Relaxed structures: R-3m Bi3Se4(0001) on Cmcm Hf3AlN(001)

8 cells of Bi3Se4(0001) on 7 of Hf3AlN(001), with [10-10] along [310]; the film is strained by +0.7% and −0.1% in the plane and −0.5% along its normal. The learned potential PET-MAD placed the film on the substrate, for up to three pairs of terminations. DFT then relaxed up to 6 Å on each side of the interface, with the rest of the substrate held and the rest of the film rigid, and the same atoms of each slab alone.

The interface (21 Al, 24 Bi, 63 Hf, 21 N and 32 Se atoms), relaxed in r2SCAN+rVV10:
161
Lattice="4.9422 5.6627 0 -13.1792 11.3254 0 0 0 38.4" pbc="T T F"
Al 0.001 2.787 6.918
Al -8.236 8.45 6.918
Al -4.941 8.45 6.918
Al -1.646 8.45 6.918
Al 1.649 8.45 6.918
Al -9.883 14.112 6.918
Al -6.588 14.112 6.918
Hf -4.944 5.165 7.159
Hf -1.649 5.165 7.159
Hf 1.646 5.165 7.159
Hf -9.886 10.828 7.159
Hf -6.591 10.828 7.159
Hf -3.296 10.828 7.159
Hf -8.238 16.491 7.159
Hf -1.649 1.46 8.884
Hf -6.591 7.123 8.884
Hf -3.296 7.123 8.884
Hf -0.001 7.123 8.884
Hf -11.533 12.785 8.884
Hf -8.238 12.785 8.884
Hf -4.943 12.785 8.884
N -4.943 5.649 9.287
N -1.648 5.649 9.287
N 1.647 5.649 9.287
N -9.885 11.312 9.287
N -6.59 11.312 9.287
N -3.296 11.312 9.287
N -8.238 16.974 9.287
Hf -3.296 4.194 9.622
Hf -0.001 4.194 9.622
Hf 3.294 4.194 9.622
Hf -8.238 9.857 9.622
Hf -4.943 9.857 9.622
Hf -1.648 9.857 9.622
Hf -6.591 15.52 9.622
Hf 0.001 0.471 11.459
Al -1.646 2.783 11.469
Al 1.649 2.783 11.469
Hf -4.942 6.134 11.459
Hf -1.647 6.134 11.459
Hf 1.648 6.134 11.459
Al -6.588 8.445 11.469
Al -3.294 8.445 11.469
Al 0.001 8.445 11.469
Hf -9.884 11.796 11.459
Hf -6.589 11.796 11.459
Hf -3.294 11.796 11.459
Al -8.236 14.108 11.469
Al -4.941 14.108 11.469
Hf -3.295 4.207 13.296
Hf 0 4.207 13.296
Hf 3.295 4.207 13.296
Hf -8.237 9.87 13.296
Hf -4.942 9.87 13.296
Hf -1.647 9.87 13.296
Hf -6.59 15.532 13.296
N 0 0 13.668
N -4.942 5.663 13.668
N -1.647 5.663 13.668
N 1.647 5.663 13.668
N -9.884 11.325 13.668
N -6.59 11.325 13.668
N -3.295 11.325 13.668
Hf -11.517 12.77 14.013
Hf -1.628 1.47 14.095
Hf -6.593 7.134 14.066
Hf -3.294 7.117 14.062
Hf 0.002 7.125 14.055
Hf -8.24 12.796 14.098
Hf -4.936 12.792 14.065
Hf -4.994 5.131 15.845
Hf -1.603 5.069 15.828
Hf 1.647 5.15 15.832
Hf -6.601 10.798 15.84
Hf -3.28 10.795 15.848
Al -3.319 2.879 15.908
Al -8.225 8.533 15.95
Al -4.963 8.508 15.923
Al -1.672 8.518 15.906
Hf -9.862 10.832 15.902
Al -6.553 14.196 15.933
Hf -8.217 16.454 15.876
Al 0.146 2.788 15.979
Al -9.98 14.121 16.028
Hf -0.001 7.036 17.598
Hf 3.317 7.057 17.647
Hf -3.31 7.033 17.669
Hf -8.204 12.722 17.724
Hf -4.93 12.712 17.675
Hf -6.601 7.059 17.759
N -4.967 5.626 18.002
N -1.678 5.633 18.013
N 1.663 5.713 17.998
N -13.153 11.304 18.013
N -3.347 11.27 18.033
N -9.849 11.298 18.07
N -6.548 11.333 18.058
Hf -11.523 12.714 18.28
Hf -0.016 4.259 18.429
Hf -3.355 4.252 18.527
Hf -4.947 9.868 18.476
Hf -6.53 15.497 18.548
Hf 3.284 4.291 18.559
Hf -8.129 9.946 18.622
Hf -1.692 9.912 18.562
Se -1.662 2.804 19.84
Se -0.09 8.206 19.869
Se -3.407 8.343 19.913
Se -4.723 13.944 19.973
Se -8.229 14.04 19.99
Se 1.572 3.345 20.272
Se -6.535 6.025 20.689
Se -11.549 11.413 20.76
Bi -6.2 9.506 21.232
Bi -3.907 5.55 21.488
Bi -8.388 11.614 21.507
Bi 4.03 5.253 21.607
Bi -1.221 2.48 22.544
Bi -3.673 10.885 22.522
Bi -5.774 13.082 22.556
Bi 0.643 8.437 22.671
Se -6.565 6.877 24.947
Se -9.836 9.717 24.938
Se -5.724 11.178 24.907
Se 0.047 1.24 24.983
Se -3.28 4.05 25.045
Se 0.864 5.469 24.966
Se -2.433 8.316 24.962
Se -8.987 13.95 24.968
Bi 1.686 3.11 26.485
Bi -1.609 5.941 26.485
Bi 2.51 7.357 26.485
Bi -4.904 8.772 26.485
Bi -0.785 10.188 26.485
Bi -8.199 11.604 26.485
Bi -4.08 13.019 26.485
Bi -7.375 15.851 26.485
Se -0.78 3.575 28.111
Se 3.339 4.991 28.111
Se -4.074 6.406 28.111
Se 0.044 7.822 28.111
Se -7.369 9.237 28.111
Se -3.251 10.653 28.111
Se -10.664 12.069 28.111
Se -6.546 13.485 28.111
Bi 0.048 1.207 30.081
Bi -3.247 4.038 30.081
Bi 0.871 5.454 30.081
Bi -6.542 6.87 30.081
Bi -2.424 8.285 30.081
Bi -9.837 9.701 30.081
Bi -5.718 11.117 30.081
Bi -9.013 13.948 30.081
Se 1.699 3.091 31.465
Se -1.595 5.923 31.465
Se 2.523 7.339 31.465
Se -4.89 8.754 31.465
Se -0.772 10.17 31.465
Se -8.185 11.585 31.465
Se -4.067 13.001 31.465
Se -7.361 15.833 31.465

The strained slab of R-3m Bi3Se4(0001) alone (24 Bi and 32 Se atoms), relaxed in r2SCAN+rVV10:
56
Lattice="4.9422 5.6627 0 -13.1792 11.3254 0 0 0 23.04" pbc="T T F"
Se 1.668 3.083 6.592
Se -1.627 5.914 6.592
Se 2.492 7.33 6.591
Se -4.921 8.745 6.592
Se -0.803 10.161 6.592
Se -8.216 11.577 6.591
Se -4.098 12.992 6.592
Se -7.393 15.824 6.591
Bi -0.823 3.527 7.944
Bi 3.296 4.943 7.944
Bi -4.117 6.358 7.944
Bi 0.002 7.774 7.944
Bi -7.412 9.19 7.944
Bi -3.293 10.606 7.945
Bi -10.707 12.021 7.944
Bi -6.588 13.437 7.944
Se 0.027 1.183 9.922
Se -3.267 4.013 9.922
Se 0.851 5.429 9.922
Se -6.563 6.845 9.922
Se -2.444 8.261 9.922
Se -9.857 9.676 9.922
Se -5.739 11.092 9.922
Se -9.034 13.923 9.922
Bi 1.662 3.047 11.519
Bi -1.633 5.878 11.519
Bi 2.486 7.294 11.519
Bi -4.928 8.71 11.519
Bi -0.809 10.125 11.519
Bi -8.222 11.541 11.519
Bi -4.104 12.956 11.519
Bi -7.399 15.788 11.519
Se -0.803 3.512 13.145
Se 3.315 4.928 13.145
Se -4.098 6.343 13.145
Se 0.02 7.759 13.145
Se -7.393 9.175 13.145
Se -3.274 10.59 13.145
Se -10.688 12.006 13.145
Se -6.569 13.422 13.145
Bi 0.024 1.144 15.115
Bi -3.271 3.975 15.115
Bi 0.848 5.391 15.115
Bi -6.566 6.807 15.115
Bi -2.447 8.222 15.115
Bi -9.861 9.638 15.115
Bi -5.742 11.054 15.115
Bi -9.037 13.885 15.115
Se 1.676 3.029 16.5
Se -1.619 5.86 16.5
Se 2.499 7.276 16.5
Se -4.914 8.691 16.5
Se -0.795 10.107 16.5
Se -8.209 11.523 16.5
Se -4.09 12.938 16.5
Se -7.385 15.77 16.5

The interface (21 Al, 24 Bi, 63 Hf, 21 N and 32 Se atoms), relaxed in r2SCAN+rVV10:
161
Lattice="4.9422 5.6627 0 -13.1792 11.3254 0 0 0 38.4" pbc="T T F"
Hf -3.292 4.183 7.035
Hf 0.003 4.183 7.035
Hf 3.298 4.183 7.035
Hf -8.234 9.846 7.035
Hf -4.939 9.846 7.035
Hf -1.645 9.846 7.035
Hf -6.587 15.508 7.035
N -4.944 5.598 7.194
N -1.65 5.598 7.194
N 1.645 5.598 7.194
N -9.887 11.261 7.194
N -6.592 11.261 7.194
N -3.297 11.261 7.194
N -8.239 16.924 7.194
Hf -1.65 1.432 7.64
Hf -6.592 7.094 7.64
Hf -3.297 7.094 7.64
Hf -0.003 7.094 7.64
Hf -11.535 12.757 7.64
Hf -8.24 12.757 7.64
Hf -4.945 12.757 7.64
Al -3.288 2.844 9.503
Al 0.007 2.844 9.503
Hf -4.94 5.199 9.524
Hf -1.645 5.199 9.524
Hf 1.65 5.199 9.524
Al -8.23 8.507 9.503
Al -4.936 8.507 9.503
Al -1.641 8.507 9.503
Hf -9.882 10.862 9.524
Hf -6.588 10.862 9.524
Hf -3.293 10.862 9.524
Al -9.878 14.17 9.503
Al -6.583 14.17 9.503
Hf -8.235 16.525 9.524
Hf -1.648 1.463 11.374
Hf -6.59 7.125 11.374
Hf -3.295 7.125 11.374
Hf -0.001 7.125 11.374
Hf -11.532 12.788 11.374
Hf -8.238 12.788 11.374
Hf -4.943 12.788 11.374
N 0 0 11.725
N -4.942 5.663 11.725
N -1.647 5.663 11.725
N 1.647 5.663 11.725
N -9.884 11.325 11.725
N -6.59 11.325 11.725
N -3.295 11.325 11.725
Hf -3.295 4.207 12.097
Hf 0 4.207 12.097
Hf 3.295 4.207 12.097
Hf -8.237 9.87 12.097
Hf -4.942 9.87 12.097
Hf -1.647 9.87 12.097
Hf -6.59 15.532 12.097
Al 1.61 2.804 13.939
Hf -4.934 6.139 13.932
Hf -1.64 6.13 13.947
Al -9.862 8.487 13.948
Al -3.299 8.469 13.937
Al 0.018 8.463 13.944
Hf -9.893 11.807 13.949
Hf -6.586 11.83 13.948
Hf -3.284 11.8 13.918
Hf -0.015 0.436 13.95
Al -1.64 2.794 13.978
Hf 1.633 6.124 13.966
Al -6.591 8.485 13.951
Al -8.249 14.123 13.957
Hf 3.25 4.187 15.817
Hf -4.936 9.886 15.839
Hf -1.644 9.869 15.772
Hf -6.583 15.483 15.826
Hf -3.268 4.207 15.877
Hf -0.026 4.191 15.906
Hf -8.226 9.944 15.852
N -4.93 5.648 16.126
N -3.262 11.312 16.119
N -1.644 5.655 16.201
N 1.635 5.667 16.185
N -9.877 11.325 16.162
N -6.567 11.346 16.171
N -8.284 16.928 16.203
Hf -11.599 12.717 16.403
Hf -4.864 12.794 16.444
Hf -6.562 7.145 16.453
Hf -3.28 7.135 16.471
Hf -0.025 7.156 16.48
Hf -1.649 1.463 16.569
Hf -8.217 12.879 16.61
Hf -4.973 5.304 18.308
Hf -3.217 10.95 18.325
Al -10.36 14.177 18.273
Hf -8.189 16.191 18.338
Al 0.065 2.911 18.412
Hf 1.537 5.321 18.409
Al -4.889 8.397 18.355
Al 1.433 8.443 18.393
Al -8.15 8.491 18.353
Al -1.643 8.493 18.406
Hf -9.883 10.955 18.381
Hf -6.505 11.009 18.43
Hf -1.643 5.493 18.552
Al -6.06 14.006 18.561
Se 3.473 6.843 19.426
Se -8.333 13.461 19.395
Se -6.504 6.514 20.095
Se -4.715 9.868 20.238
Se -3.332 4.23 20.3
Se -8.18 9.982 20.26
Se -11.626 11.333 20.372
Se -1.941 7.498 20.628
Bi 2.037 3.364 21.048
Bi 0.496 6.049 21.27
Bi -5.305 12.859 21.265
Bi -0.74 3.507 22.294
Bi -8.227 12.97 22.295
Bi -5.378 5.229 22.39
Bi -6.342 15.344 22.591
Bi -3.982 7.958 22.655
Se 0.519 3.714 24.831
Se -2.654 6.61 24.802
Se -5.957 9.358 24.809
Se -1.904 10.858 24.841
Se 1.405 8.015 24.884
Se -9.298 12.212 24.904
Se -5.176 13.623 24.925
Se -8.529 16.524 24.913
Bi -1.91 4.203 26.399
Bi 2.209 5.619 26.399
Bi -5.204 7.035 26.399
Bi -1.086 8.45 26.399
Bi -8.499 9.866 26.399
Bi -4.381 11.282 26.399
Bi -11.794 12.697 26.399
Bi -7.675 14.113 26.399
Se -1.08 1.837 28.025
Se -4.375 4.668 28.025
Se -0.256 6.084 28.025
Se -7.67 7.5 28.025
Se -3.551 8.915 28.025
Se -10.965 10.331 28.025
Se -6.846 11.747 28.025
Se -10.141 14.578 28.025
Bi 0.571 3.716 29.995
Bi -2.724 6.547 29.995
Bi 1.394 7.963 29.995
Bi -6.019 9.379 29.995
Bi -1.9 10.794 29.995
Bi -9.314 12.21 29.995
Bi -5.195 13.626 29.995
Bi -8.49 16.457 29.995
Se -1.896 4.185 31.38
Se 2.222 5.601 31.38
Se -5.191 7.016 31.38
Se -1.072 8.432 31.38
Se -8.486 9.848 31.38
Se -4.367 11.264 31.38
Se -11.78 12.679 31.38
Se -7.662 14.095 31.38
